Relaxed structures: ScCr4C4

Hydrostatic pressure was applied to ScCr4C4. The atoms and the lattice relaxed at each pressure.

ScCr4C4 (I4/m), at 2 GPa, relaxed in r2SCAN (VASP):
{"group": "I4/m", "cell": {"a": 7.737, "c": 3.057}, "sites": [["C", "8h", 0.0963, 0.2367, 0.5], ["Cr", "8h", 0.1334, 0.682, 0.5], ["Sc", "2a", 0, 0, 0]]}

ScCr4C4 (I4/m), at 2 GPa, relaxed in PBEsol (GPAW):
{"group": "I4/m", "cell": {"a": 7.683, "c": 3.001}, "sites": [["C", "8h", 0.0964, 0.2328, 0.5], ["Cr", "8h", 0.1318, 0.6805, 0.5], ["Sc", "2a", 0, 0, 0]]}

ScCr4C4 (I4/m), at 4 GPa, relaxed in r2SCAN (VASP):
{"group": "I4/m", "cell": {"a": 7.718, "c": 3.045}, "sites": [["C", "8h", 0.0963, 0.2361, 0.5], ["Cr", "8h", 0.1332, 0.6816, 0.5], ["Sc", "2a", 0, 0, 0]]}

ScCr4C4 (I4/m), at 4 GPa, relaxed in PBEsol (GPAW):
{"group": "I4/m", "cell": {"a": 7.665, "c": 2.989}, "sites": [["C", "8h", 0.0965, 0.2322, 0.5], ["Cr", "8h", 0.1315, 0.6801, 0.5], ["Sc", "2a", 0, 0, 0]]}

ScCr4C4 (I4/m), at 6 GPa, relaxed in r2SCAN (VASP):
{"group": "I4/m", "cell": {"a": 7.7, "c": 3.034}, "sites": [["C", "8h", 0.0963, 0.2355, 0.5], ["Cr", "8h", 0.1329, 0.6812, 0.5], ["Sc", "2a", 0, 0, 0]]}

ScCr4C4 (I4/m), at 6 GPa, relaxed in PBEsol (GPAW):
{"group": "I4/m", "cell": {"a": 7.647, "c": 2.978}, "sites": [["C", "8h", 0.0965, 0.2316, 0.5], ["Cr", "8h", 0.1312, 0.6797, 0.5], ["Sc", "2a", 0, 0, 0]]}
